Relaxed structures from a DFT study of Si substituting for Al at the Σ11 (113)[1-10] symmetric tilt grain boundary in L12 Al3Sc

They can include metastable forms and reference structures, such as a clean host or a free molecule. Learned potentials proposed many of the starting structures, and made any amorphous part.

A periodic cell (Al131Sc44Si), relaxed in r2SCAN with the first 24 atoms held:
176
Lattice="11.5587 0 0 -2.8897 9.5839 0 0 0 27.6791" pbc="T T T"
Al 4.335 4.705 0
Al 10.114 4.705 0
Sc 1.445 4.833 0
Sc 7.224 4.833 0
Al 0.033 9.565 0
Al 2.856 9.565 0
Al 5.812 9.565 0
Al 8.636 9.565 0
Al -0.01 2.573 1.354
Al 2.9 2.573 1.354
Al 5.769 2.573 1.354
Al 8.679 2.573 1.354
Al 1.445 7.404 1.386
Al 7.224 7.404 1.386
Sc -1.445 7.397 1.471
Sc 4.335 7.397 1.471
Sc -1.445 7.397 26.208
Sc 4.335 7.397 26.208
Al -0.01 2.573 26.325
Al 2.9 2.573 26.325
Al 5.769 2.573 26.325
Al 8.679 2.573 26.325
Al 1.445 7.404 26.293
Al 7.224 7.404 26.293
Sc 4.334 0.413 2.618
Sc 10.114 0.413 2.617
Al 1.445 0.467 2.56
Al 7.224 0.467 2.559
Al 0.008 5.191 2.554
Al 2.882 5.191 2.553
Al 5.788 5.189 2.553
Al 8.662 5.191 2.553
Sc 1.446 3.051 3.836
Al 4.335 3.052 3.81
Sc 7.224 3.05 3.836
Al 10.114 3.053 3.809
Al 0.002 7.845 3.851
Al 2.886 7.847 3.852
Al 5.783 7.846 3.851
Al 8.668 7.846 3.852
Sc -1.444 5.665 5.043
Al 1.444 5.669 5.047
Sc 4.335 5.664 5.039
Al 7.227 5.669 5.048
Al 0.005 0.879 5.069
Al 2.886 0.88 5.071
Al 5.781 0.881 5.069
Al 8.667 0.879 5.068
Al 0.001 3.498 6.306
Al 2.895 3.499 6.31
Al 5.775 3.499 6.31
Al 8.67 3.499 6.306
Al -1.443 8.276 6.316
Sc 1.443 8.285 6.304
Al 4.334 8.279 6.308
Sc 7.226 8.284 6.304
Sc 1.446 1.31 7.535
Al 4.334 1.331 7.53
Sc 7.225 1.312 7.533
Al 10.115 1.32 7.526
Al 0.001 6.101 7.542
Al 2.892 6.109 7.516
Al 5.777 6.108 7.516
Al 8.669 6.1 7.542
Al 2.886 8.726 8.748
Al 5.784 8.724 8.748
Al 1.447 3.928 8.79
Al 7.222 3.925 8.791
Sc 10.114 3.929 8.799
Sc 4.334 3.982 8.825
Al 0.007 8.711 8.773
Al 8.664 8.708 8.774
Al 0.004 1.745 9.986
Al 2.892 1.746 9.984
Al 5.782 1.742 9.984
Al 8.663 1.741 9.988
Al -1.445 6.539 10.028
Sc 1.509 6.543 10.004
Si 4.335 6.543 9.994
Sc 7.16 6.541 10.005
Sc 4.335 9.116 11.19
Sc -1.444 9.176 11.22
Al 0.011 4.407 11.281
Al 2.889 4.393 11.301
Al 5.782 4.387 11.3
Al 8.657 4.402 11.278
Al 1.447 9.12 11.277
Al 7.222 9.12 11.28
Sc 4.336 2.189 12.362
Al 7.225 2.162 12.443
Sc 10.114 2.194 12.364
Al 1.447 2.182 12.452
Al -0.008 7.011 12.475
Al 2.91 7.01 12.503
Al 5.761 7.01 12.503
Al 8.676 7.009 12.476
Al 0.03 0.019 13.834
Al 2.856 0.018 13.832
Al 5.814 0.015 13.835
Al 8.631 0.015 13.834
Sc 1.446 4.759 13.835
Sc 7.223 4.753 13.831
Al -1.446 4.884 13.831
Al 4.335 4.884 13.836
Al 1.44 2.185 15.224
Al 7.22 2.179 15.218
Al -0.011 7.012 15.187
Al 2.895 7.013 15.2
Al 5.772 7.012 15.199
Al 8.676 7.01 15.188
Sc 4.33 2.195 15.303
Sc 10.109 2.191 15.304
Al 0.005 4.396 16.389
Al 2.878 4.397 16.394
Al 5.788 4.394 16.391
Al 8.659 4.397 16.389
Al 1.442 9.123 16.395
Al 7.222 9.121 16.396
Sc -1.447 9.174 16.448
Sc 4.333 9.175 16.452
Al -1.447 6.537 17.645
Al 4.333 6.537 17.648
Al 0 1.744 17.687
Al 2.885 1.742 17.688
Al 5.779 1.743 17.687
Al 8.664 1.742 17.688
Sc 1.442 6.539 17.672
Sc 7.223 6.538 17.673
Al 1.443 3.921 18.887
Sc 4.333 3.925 18.879
Al 7.223 3.92 18.886
Sc 10.112 3.926 18.878
Al 0.001 8.712 18.904
Al 2.885 8.712 18.906
Al 5.78 8.712 18.906
Al 8.664 8.713 18.904
Sc 1.444 1.307 20.141
Sc 7.223 1.308 20.142
Al -0.003 6.094 20.141
Al 2.89 6.094 20.142
Al 5.777 6.094 20.142
Al 8.669 6.094 20.141
Al 4.333 1.314 20.15
Al 10.113 1.314 20.151
Al -0.003 3.491 21.372
Al 2.89 3.491 21.373
Al 5.777 3.491 21.373
Al 8.67 3.491 21.373
Al -1.446 8.272 21.363
Sc 1.443 8.278 21.372
Al 4.333 8.272 21.363
Sc 7.223 8.278 21.372
Al 0.002 0.874 22.609
Al 2.887 0.874 22.609
Al 5.782 0.874 22.609
Al 8.666 0.874 22.609
Sc -1.446 5.66 22.636
Al 1.444 5.665 22.627
Sc 4.334 5.659 22.636
Al 7.223 5.665 22.627
Sc 1.444 3.047 23.843
Sc 7.224 3.047 23.844
Al 0.002 7.844 23.825
Al 2.887 7.843 23.826
Al 5.781 7.844 23.825
Al 8.666 7.843 23.825
Al 4.334 3.048 23.868
Al 10.113 3.048 23.868
Sc 4.334 0.411 25.063
Sc 10.114 0.411 25.062
Al 1.445 0.466 25.12
Al 7.224 0.466 25.12
Al 0.008 5.189 25.124
Al 2.881 5.19 25.124
Al 5.787 5.189 25.124
Al 8.66 5.19 25.125

A periodic cell (Al131Sc44Si), relaxed in r2SCAN with the first 24 atoms held:
176
Lattice="11.5587 0 0 -2.8897 9.5839 0 0 0 27.6791" pbc="T T T"
Al 4.335 4.705 0
Al 10.114 4.705 0
Sc 1.445 4.833 0
Sc 7.224 4.833 0
Al 0.033 9.565 0
Al 2.856 9.565 0
Al 5.812 9.565 0
Al 8.636 9.565 0
Al -0.01 2.573 1.354
Al 2.9 2.573 1.354
Al 5.769 2.573 1.354
Al 8.679 2.573 1.354
Al 1.445 7.404 1.386
Al 7.224 7.404 1.386
Sc -1.445 7.397 1.471
Sc 4.335 7.397 1.471
Sc -1.445 7.397 26.208
Sc 4.335 7.397 26.208
Al -0.01 2.573 26.325
Al 2.9 2.573 26.325
Al 5.769 2.573 26.325
Al 8.679 2.573 26.325
Al 1.445 7.404 26.293
Al 7.224 7.404 26.293
Sc 4.334 0.412 2.616
Sc 10.114 0.412 2.616
Al 1.445 0.466 2.56
Al 7.224 0.466 2.559
Al 0.008 5.19 2.554
Al 2.883 5.19 2.553
Al 5.787 5.189 2.554
Al 8.662 5.19 2.553
Sc 1.446 3.048 3.835
Sc 7.225 3.048 3.835
Al 4.335 3.05 3.809
Al 10.115 3.05 3.811
Al 0.003 7.844 3.853
Al 2.887 7.845 3.853
Al 5.782 7.844 3.853
Al 8.666 7.845 3.853
Sc -1.444 5.661 5.043
Sc 4.335 5.661 5.04
Al 7.225 5.667 5.05
Al 0.003 0.876 5.069
Al 2.886 0.875 5.069
Al 5.783 0.875 5.068
Al 8.666 0.876 5.069
Al 1.445 5.667 5.05
Al -0.001 3.493 6.304
Al 2.891 3.494 6.304
Al 5.779 3.493 6.303
Al 8.672 3.493 6.304
Al -1.444 8.274 6.315
Sc 1.445 8.282 6.307
Al 4.335 8.274 6.314
Sc 7.224 8.282 6.306
Sc 1.445 1.31 7.535
Al 4.334 1.316 7.526
Sc 7.225 1.309 7.534
Al 10.114 1.317 7.526
Al 0 6.097 7.538
Al 2.89 6.098 7.534
Al 5.779 6.098 7.534
Al 8.67 6.097 7.537
Al 1.445 3.925 8.789
Sc 4.335 3.928 8.792
Al 7.225 3.924 8.789
Sc 10.114 3.929 8.8
Al 0.005 8.717 8.775
Al 2.887 8.717 8.773
Al 5.783 8.717 8.772
Al 8.666 8.716 8.774
Al 0.005 1.748 9.988
Al 2.89 1.746 9.988
Al 5.78 1.746 9.987
Al 8.665 1.748 9.989
Al -1.444 6.54 10.036
Sc 1.447 6.545 10.01
Al 4.334 6.544 10.022
Sc 7.222 6.542 10.008
Sc -1.444 9.179 11.226
Sc 4.334 9.175 11.228
Al 0.01 4.404 11.293
Al 2.881 4.404 11.259
Al 5.789 4.402 11.259
Al 8.66 4.403 11.293
Al 1.445 9.136 11.29
Al 7.224 9.127 11.28
Al 1.448 2.191 12.448
Sc 4.336 2.239 12.376
Al 7.227 2.191 12.449
Sc 10.116 2.194 12.369
Al -0.005 7.014 12.488
Al 2.907 7.019 12.484
Al 5.759 7.017 12.483
Al 8.678 7.01 12.488
Al 0.038 0.027 13.839
Al 2.859 0.036 13.838
Al 5.809 0.04 13.839
Al 8.627 0.031 13.838
Sc 1.522 4.758 13.838
Si 4.334 4.841 13.833
Sc 7.147 4.759 13.839
Al -1.445 4.884 13.837
Al 1.44 2.19 15.227
Al 7.218 2.191 15.228
Al -0.008 7.013 15.189
Al 2.904 7.02 15.194
Al 5.757 7.016 15.194
Al 8.677 7.01 15.19
Sc 4.328 2.24 15.301
Sc 10.108 2.194 15.309
Al 0.008 4.403 16.384
Al 2.877 4.405 16.419
Al 5.787 4.402 16.418
Al 8.656 4.403 16.386
Al 1.442 9.135 16.386
Al 7.222 9.126 16.396
Sc 4.332 9.176 16.449
Sc -1.446 9.179 16.452
Al -1.446 6.541 17.642
Al 0.001 1.748 17.689
Al 2.887 1.746 17.69
Al 5.776 1.746 17.69
Al 8.662 1.748 17.69
Sc 1.445 6.545 17.668
Al 4.332 6.545 17.656
Sc 7.22 6.542 17.669
Al 1.442 3.925 18.889
Sc 4.332 3.928 18.886
Al 7.223 3.923 18.889
Sc 10.112 3.929 18.878
Al 0.002 8.716 18.902
Al 2.884 8.717 18.905
Al 5.779 8.716 18.906
Al 8.663 8.716 18.903
Sc 1.443 1.31 20.143
Sc 7.223 1.31 20.144
Al -0.002 6.096 20.14
Al 2.889 6.098 20.144
Al 5.777 6.098 20.144
Al 8.668 6.096 20.141
Al 4.333 1.316 20.152
Al 10.112 1.317 20.153
Al -0.003 3.493 21.374
Al 2.889 3.494 21.375
Al 5.777 3.494 21.374
Al 8.67 3.493 21.375
Al -1.446 8.273 21.363
Sc 1.443 8.281 21.371
Al 4.333 8.274 21.364
Sc 7.223 8.281 21.372
Al 0.002 0.875 22.61
Al 2.886 0.875 22.61
Al 5.782 0.875 22.61
Al 8.666 0.876 22.61
Sc -1.446 5.661 22.636
Al 1.444 5.667 22.628
Sc 4.333 5.661 22.638
Al 7.223 5.667 22.628
Sc 1.444 3.048 23.843
Sc 7.223 3.048 23.843
Al 0.002 7.845 23.825
Al 2.887 7.844 23.826
Al 5.781 7.845 23.825
Al 8.666 7.844 23.826
Al 4.334 3.049 23.869
Al 10.113 3.049 23.868
Sc 4.334 0.411 25.063
Sc 10.114 0.412 25.063
Al 1.444 0.466 25.12
Al 7.224 0.466 25.121
Al 0.007 5.189 25.124
Al 2.881 5.191 25.125
Al 5.787 5.189 25.125
Al 8.66 5.191 25.125

A periodic cell (Al131Sc44Si), relaxed in r2SCAN with the first 24 atoms held:
176
Lattice="11.5587 0 0 -2.8897 9.5839 0 0 0 27.6791" pbc="T T T"
Al 4.335 4.705 0
Al 10.114 4.705 0
Sc 1.445 4.833 0
Sc 7.224 4.833 0
Al 0.033 9.565 0
Al 2.856 9.565 0
Al 5.812 9.565 0
Al 8.636 9.565 0
Al -0.01 2.573 1.354
Al 2.9 2.573 1.354
Al 5.769 2.573 1.354
Al 8.679 2.573 1.354
Al 1.445 7.404 1.386
Al 7.224 7.404 1.386
Sc -1.445 7.397 1.471
Sc 4.335 7.397 1.471
Sc -1.445 7.397 26.208
Sc 4.335 7.397 26.208
Al -0.01 2.573 26.325
Al 2.9 2.573 26.325
Al 5.769 2.573 26.325
Al 8.679 2.573 26.325
Al 1.445 7.404 26.293
Al 7.224 7.404 26.293
Sc 4.335 0.411 2.618
Sc 10.114 0.411 2.617
Al 1.446 0.465 2.561
Al 7.225 0.465 2.56
Al 0.008 5.189 2.555
Al 2.883 5.189 2.555
Al 5.788 5.189 2.555
Al 8.662 5.189 2.555
Sc 1.446 3.047 3.839
Al 4.336 3.048 3.812
Sc 7.226 3.046 3.837
Al 10.115 3.049 3.812
Al 0.004 7.841 3.855
Al 2.888 7.842 3.855
Al 5.783 7.842 3.854
Al 8.668 7.842 3.854
Sc -1.442 5.658 5.046
Sc 4.336 5.658 5.044
Al 0.004 0.872 5.071
Al 2.887 0.872 5.072
Al 5.784 0.872 5.072
Al 8.668 0.872 5.072
Al 1.446 5.664 5.055
Al 7.226 5.664 5.051
Al 0.001 3.491 6.311
Al 2.892 3.49 6.309
Al 5.78 3.489 6.306
Al 8.674 3.49 6.31
Al -1.442 8.269 6.319
Sc 1.446 8.276 6.309
Al 4.337 8.269 6.319
Sc 7.226 8.277 6.309
Sc 1.446 1.304 7.538
Al 4.336 1.309 7.53
Sc 7.227 1.305 7.538
Al 10.115 1.31 7.532
Al 0.006 6.095 7.55
Al 2.89 6.093 7.543
Al 5.781 6.092 7.536
Al 8.674 6.094 7.542
Al 1.448 3.924 8.796
Sc 4.338 3.921 8.799
Al 7.226 3.917 8.794
Sc 10.116 3.923 8.805
Al 0.008 8.705 8.777
Al 2.888 8.709 8.774
Al 5.782 8.711 8.777
Al 8.666 8.708 8.776
Al 0.006 1.741 9.991
Al 2.892 1.738 9.989
Al 5.788 1.734 9.99
Al 8.665 1.73 9.998
Al -1.441 6.537 10.033
Al 4.347 6.524 10.009
Sc 7.219 6.538 10.012
Sc 1.472 6.545 10.056
Sc 4.308 9.132 11.248
Sc -1.444 9.173 11.225
Al 0.012 4.4 11.29
Al 2.904 4.391 11.283
Al 5.792 4.391 11.288
Al 8.666 4.398 11.29
Al 1.439 9.127 11.289
Al 7.214 9.116 11.292
Sc 4.346 2.184 12.368
Sc 10.123 2.193 12.37
Al 1.454 2.191 12.456
Al 7.235 2.175 12.453
Al -0.024 7.024 12.497
Si 2.93 6.989 12.452
Al 5.754 6.994 12.492
Al 8.68 7.012 12.486
Al 0.034 0.026 13.839
Al 2.853 0.029 13.846
Al 5.812 0.038 13.849
Al 8.634 0.024 13.842
Sc 1.469 4.806 13.802
Sc 7.228 4.758 13.836
Al -1.438 4.883 13.839
Al 4.353 4.879 13.824
Al 2.908 7.045 15.129
Al 1.435 2.206 15.219
Al 7.214 2.193 15.228
Al -0.02 7.023 15.194
Al 5.769 7.014 15.19
Al 8.678 7.021 15.189
Sc 4.323 2.204 15.308
Sc 10.1 2.197 15.306
Al 0.008 4.409 16.378
Al 2.881 4.423 16.368
Al 5.79 4.401 16.388
Al 8.66 4.407 16.389
Al 1.439 9.131 16.386
Al 7.22 9.129 16.391
Sc 4.329 9.179 16.444
Sc -1.45 9.188 16.452
Al -1.445 6.546 17.644
Al 4.33 6.549 17.641
Al 8.661 1.749 17.689
Al -0.003 1.754 17.684
Al 2.881 1.754 17.686
Al 5.776 1.75 17.686
Sc 7.221 6.546 17.666
Sc 1.447 6.551 17.657
Al 1.44 3.932 18.878
Sc 4.328 3.936 18.869
Al 7.22 3.928 18.884
Sc 10.11 3.934 18.875
Al 0.001 8.719 18.901
Al 2.883 8.718 18.899
Al 5.778 8.719 18.902
Al 8.663 8.719 18.903
Sc 1.442 1.315 20.138
Al 4.33 1.322 20.147
Sc 7.22 1.313 20.139
Al 10.11 1.32 20.148
Al -0.004 6.102 20.135
Al 2.887 6.101 20.136
Al 5.773 6.101 20.137
Al 8.667 6.1 20.14
Al -0.004 3.498 21.369
Al 2.888 3.498 21.369
Al 5.775 3.498 21.368
Al 8.667 3.497 21.371
Al -1.447 8.277 21.36
Sc 1.442 8.284 21.368
Al 4.332 8.276 21.361
Sc 7.221 8.283 21.369
Al 0.001 0.878 22.607
Al 2.885 0.879 22.606
Al 5.78 0.878 22.607
Al 8.664 0.878 22.607
Sc -1.447 5.663 22.634
Al 1.443 5.67 22.624
Sc 4.332 5.664 22.634
Al 7.222 5.669 22.625
Sc 1.443 3.05 23.841
Sc 7.222 3.05 23.841
Al 0.001 7.847 23.823
Al 2.886 7.845 23.824
Al 5.78 7.846 23.823
Al 8.665 7.846 23.824
Al 4.332 3.052 23.866
Al 10.112 3.051 23.867
Sc 4.334 0.413 25.061
Sc 10.113 0.413 25.061
Al 1.444 0.467 25.119
Al 7.223 0.467 25.119
Al 0.007 5.19 25.123
Al 2.88 5.192 25.123
Al 5.786 5.19 25.123
Al 8.659 5.192 25.123

A slab (Al131Sc44Si), relaxed in r2SCAN with the first 24 atoms held:
176
Lattice="11.5587 0 0 -2.8897 9.5839 0 0 0 39.16" pbc="T T F"
Sc -1.445 7.403 18.724
Sc 4.334 7.403 18.724
Al -0.007 2.579 18.839
Al 2.896 2.579 18.839
Al 5.773 2.579 18.839
Al 8.675 2.579 18.839
Al 1.444 7.412 18.81
Al 7.224 7.412 18.81
Al 4.334 4.71 20.189
Al 10.114 4.71 20.189
Sc 1.444 4.84 20.193
Sc 7.224 4.84 20.193
Al 0.034 9.574 20.193
Al 2.855 9.574 20.193
Al 5.814 9.574 20.193
Al 8.635 9.574 20.193
Al -0.008 2.581 21.546
Al 2.897 2.581 21.546
Al 5.772 2.581 21.546
Al 8.677 2.581 21.546
Al 1.444 7.412 21.581
Al 7.224 7.412 21.581
Sc -1.445 7.401 21.663
Sc 4.334 7.401 21.663
Sc 1.446 4.727 6.491
Sc 7.225 4.727 6.491
Al -1.444 4.982 6.546
Al 4.336 4.982 6.546
Al 0.082 9.554 6.588
Al 2.809 9.556 6.587
Al 5.861 9.554 6.588
Al 8.589 9.556 6.587
Al 1.445 2.103 7.556
Al 7.225 2.103 7.556
Al 0.026 6.99 7.62
Al 2.865 6.99 7.619
Al 5.806 6.99 7.62
Al 8.645 6.99 7.619
Sc 4.335 2.243 7.655
Sc 10.114 2.243 7.655
Al 0 4.363 8.932
Al 2.891 4.364 8.934
Al 5.779 4.363 8.932
Al 8.67 4.364 8.934
Sc -1.444 9.121 8.985
Sc 4.335 9.121 8.985
Al 1.445 9.153 8.989
Al 7.225 9.153 8.989
Al 0.013 1.758 10.148
Al 2.878 1.758 10.147
Al 5.792 1.758 10.148
Al 8.657 1.758 10.147
Al -1.444 6.512 10.12
Al 4.335 6.512 10.12
Sc 1.445 6.519 10.214
Sc 7.225 6.519 10.214
Al 1.445 3.927 11.431
Sc 4.335 3.928 11.417
Al 7.225 3.927 11.431
Sc 10.114 3.928 11.417
Al -0.005 8.705 11.427
Al 2.897 8.705 11.426
Al 5.774 8.704 11.427
Al 8.676 8.705 11.426
Sc 1.445 1.318 12.643
Al 4.335 1.312 12.638
Sc 7.224 1.318 12.642
Al 10.114 1.312 12.638
Al -0.005 6.098 12.664
Al 2.896 6.098 12.664
Al 5.774 6.098 12.664
Al 8.675 6.098 12.664
Al -0.004 3.491 13.892
Al 2.894 3.491 13.892
Al 5.776 3.491 13.892
Al 8.673 3.491 13.892
Al -1.445 8.283 13.894
Sc 1.445 8.287 13.884
Al 4.335 8.283 13.894
Sc 7.224 8.287 13.884
Al 0.002 0.883 15.118
Al 2.887 0.882 15.118
Al 5.781 0.883 15.118
Al 8.666 0.882 15.118
Al 1.445 5.669 15.14
Al 7.224 5.669 15.14
Sc -1.444 5.663 15.162
Sc 4.335 5.663 15.161
Al 0.002 7.85 16.342
Al 2.887 7.85 16.341
Al 5.781 7.85 16.342
Al 8.666 7.85 16.342
Sc 1.445 3.052 16.357
Al 4.335 3.052 16.384
Sc 7.224 3.052 16.357
Al 10.114 3.052 16.384
Sc 4.334 0.418 17.575
Sc 10.113 0.418 17.575
Al 1.445 0.47 17.633
Al 7.224 0.47 17.632
Al 0.01 5.196 17.64
Al 2.88 5.196 17.64
Al 5.789 5.196 17.64
Al 8.659 5.196 17.64
Al 0.009 5.197 22.747
Al 2.88 5.197 22.746
Al 5.789 5.197 22.746
Al 8.659 5.198 22.745
Sc 4.335 0.419 22.808
Sc 10.114 0.42 22.807
Al 1.445 0.469 22.754
Al 7.224 0.47 22.755
Sc 1.445 3.051 24.021
Al 4.337 3.053 24.006
Sc 7.225 3.052 24.021
Al 10.113 3.053 24.007
Al 0.001 7.853 24.052
Al 2.889 7.853 24.052
Al 5.781 7.854 24.051
Al 8.667 7.853 24.05
Sc -1.446 5.668 25.233
Al 1.445 5.673 25.231
Sc 4.337 5.667 25.233
Al 7.225 5.673 25.232
Al 0.002 0.878 25.26
Al 2.888 0.878 25.26
Al 5.786 0.88 25.264
Al 8.665 0.879 25.265
Al 0.001 3.493 26.489
Al 2.888 3.494 26.489
Al 5.788 3.494 26.492
Al 8.664 3.493 26.492
Al -1.446 8.275 26.523
Sc 1.445 8.29 26.514
Al 4.337 8.278 26.526
Sc 7.225 8.289 26.513
Sc 1.444 1.315 27.728
Al 4.339 1.32 27.713
Sc 7.226 1.317 27.746
Al 10.111 1.319 27.713
Al 0.004 6.089 27.718
Al 2.887 6.09 27.717
Al 5.792 6.087 27.722
Al 8.66 6.086 27.722
Sc 4.337 3.906 28.942
Sc 10.112 3.905 28.946
Al 1.445 3.912 28.999
Al 7.225 3.894 29.04
Al 0.007 8.731 29.003
Al 2.877 8.734 29.006
Al 5.796 8.726 29.01
Al 8.66 8.723 29.009
Al 5.778 1.75 30.233
Al 8.672 1.747 30.236
Al 0.01 1.756 30.175
Al 2.882 1.757 30.176
Sc 1.446 6.513 30.163
Al 4.337 6.547 30.15
Sc 7.225 6.491 30.184
Al -1.445 6.558 30.156
Al 0.015 4.38 31.494
Al 2.876 4.375 31.492
Sc 4.331 9.203 31.497
Sc -1.441 9.258 31.511
Al 5.738 4.363 31.558
Al 8.715 4.368 31.561
Al 1.448 9.069 31.616
Al 7.223 9.067 31.615
Si 1.447 2.385 32.447
Sc 4.247 2.111 32.637
Sc 10.207 2.113 32.636
Al 7.227 2.348 32.629
Al -0.085 6.938 32.562
Al 2.97 6.919 32.562
Al 5.693 6.934 32.57
Al 8.762 6.951 32.566

A slab (Al131Sc44Si), relaxed in r2SCAN with the first 24 atoms held:
176
Lattice="11.5587 0 0 -2.8897 9.5839 0 0 0 39.16" pbc="T T F"
Sc -1.445 7.403 18.724
Sc 4.334 7.403 18.724
Al -0.007 2.579 18.839
Al 2.896 2.579 18.839
Al 5.773 2.579 18.839
Al 8.675 2.579 18.839
Al 1.444 7.412 18.81
Al 7.224 7.412 18.81
Al 4.334 4.71 20.189
Al 10.114 4.71 20.189
Sc 1.444 4.84 20.193
Sc 7.224 4.84 20.193
Al 0.034 9.574 20.193
Al 2.855 9.574 20.193
Al 5.814 9.574 20.193
Al 8.635 9.574 20.193
Al -0.008 2.581 21.546
Al 2.897 2.581 21.546
Al 5.772 2.581 21.546
Al 8.677 2.581 21.546
Al 1.444 7.412 21.581
Al 7.224 7.412 21.581
Sc -1.445 7.401 21.663
Sc 4.334 7.401 21.663
Sc 1.445 4.728 6.496
Sc 7.225 4.728 6.496
Al -1.444 4.983 6.549
Al 4.336 4.983 6.549
Al 0.082 9.555 6.59
Al 2.809 9.556 6.589
Al 5.861 9.555 6.59
Al 8.588 9.556 6.589
Al 1.445 2.104 7.559
Al 7.224 2.104 7.559
Al 0.026 6.991 7.623
Al 2.865 6.991 7.622
Al 5.805 6.991 7.623
Al 8.645 6.991 7.622
Sc 4.335 2.244 7.658
Sc 10.114 2.244 7.658
Al -0.001 4.364 8.935
Al 2.891 4.364 8.937
Al 5.779 4.364 8.935
Al 8.67 4.364 8.937
Sc -1.444 9.121 8.988
Sc 4.335 9.121 8.988
Al 1.445 9.154 8.992
Al 7.225 9.154 8.992
Al 2.878 1.758 10.149
Al 8.657 1.758 10.149
Al -1.444 6.512 10.123
Al 4.335 6.512 10.123
Al 0.013 1.758 10.15
Al 5.792 1.758 10.15
Sc 1.445 6.519 10.216
Sc 7.224 6.519 10.216
Al 1.445 3.927 11.433
Sc 4.335 3.928 11.42
Al 7.225 3.927 11.433
Sc 10.114 3.928 11.42
Al -0.005 8.705 11.429
Al 2.897 8.705 11.428
Al 5.774 8.705 11.429
Al 8.676 8.705 11.428
Sc 1.445 1.318 12.644
Al 4.335 1.312 12.64
Sc 7.225 1.318 12.644
Al 10.114 1.312 12.64
Al -0.005 6.098 12.666
Al 2.896 6.098 12.666
Al 5.774 6.098 12.665
Al 8.675 6.098 12.666
Al -0.004 3.491 13.894
Al 2.894 3.491 13.894
Al 5.776 3.491 13.894
Al 8.673 3.491 13.894
Al -1.445 8.283 13.896
Sc 1.445 8.287 13.885
Al 4.335 8.283 13.896
Sc 7.224 8.287 13.885
Al 0.002 0.883 15.119
Al 2.887 0.882 15.119
Al 5.781 0.883 15.119
Al 8.666 0.882 15.119
Al 1.445 5.669 15.141
Al 7.224 5.669 15.141
Sc -1.444 5.662 15.163
Sc 4.335 5.663 15.162
Al 0.002 7.85 16.342
Al 2.887 7.85 16.342
Al 5.781 7.85 16.343
Al 8.666 7.85 16.342
Sc 1.445 3.052 16.358
Al 4.335 3.052 16.385
Sc 7.224 3.052 16.358
Al 10.114 3.052 16.385
Sc 4.334 0.418 17.575
Sc 10.113 0.418 17.575
Al 1.445 0.47 17.633
Al 7.224 0.47 17.633
Al 0.01 5.196 17.64
Al 2.88 5.196 17.641
Al 5.789 5.196 17.64
Al 8.659 5.196 17.641
Al 0.01 5.198 22.745
Al 2.879 5.198 22.745
Al 5.788 5.196 22.745
Al 8.659 5.197 22.744
Sc 4.334 0.419 22.81
Sc 10.114 0.419 22.806
Al 1.445 0.471 22.753
Al 7.224 0.47 22.751
Sc 1.446 3.053 24.021
Al 4.335 3.053 24.006
Sc 7.223 3.051 24.02
Al 10.114 3.053 24.006
Al 5.779 7.853 24.05
Al 8.668 7.854 24.049
Al 0.001 7.853 24.05
Al 2.888 7.851 24.05
Sc -1.442 5.669 25.229
Al 1.446 5.675 25.232
Sc 4.331 5.667 25.231
Al 7.223 5.674 25.225
Al 0.005 0.881 25.259
Al 2.885 0.878 25.264
Al 5.783 0.877 25.264
Al 8.665 0.88 25.259
Al 0.008 3.499 26.486
Al 2.887 3.496 26.494
Al 5.78 3.495 26.491
Al 8.663 3.498 26.484
Al -1.443 8.277 26.524
Sc 1.445 8.292 26.514
Al 4.333 8.273 26.526
Sc 7.223 8.29 26.51
Sc 1.451 1.32 27.734
Al 4.334 1.316 27.729
Sc 7.218 1.317 27.729
Al 10.114 1.328 27.703
Al 0.009 6.096 27.728
Al 2.884 6.093 27.731
Al 5.783 6.087 27.712
Al 8.662 6.09 27.708
Sc 4.334 3.904 28.949
Sc 10.114 3.919 28.924
Al 1.446 3.908 29.039
Al 7.222 3.907 29.029
Al 0.012 8.728 29.018
Al 2.88 8.727 29.019
Al 5.786 8.732 28.975
Al 8.659 8.733 28.976
Sc 7.225 6.54 30.147
Al 2.887 1.737 30.23
Al 5.784 1.74 30.224
Al 0.007 1.771 30.172
Al 8.66 1.772 30.17
Al -1.466 6.535 30.164
Sc 1.443 6.506 30.2
Al 4.355 6.543 30.161
Al 5.776 4.38 31.523
Al 8.699 4.365 31.518
Sc -1.537 9.204 31.491
Sc 4.425 9.209 31.494
Al -0.044 4.362 31.55
Al 2.906 4.377 31.554
Si 7.226 8.959 31.628
Al 1.443 9.063 31.633
Sc 10.111 1.946 32.588
Al 1.432 2.345 32.6
Al 7.239 2.357 32.594
Al -0.163 6.935 32.554
Al 3.047 6.943 32.553
Al 5.793 6.927 32.639
Al 8.659 6.918 32.635
Sc 4.34 2.118 32.662
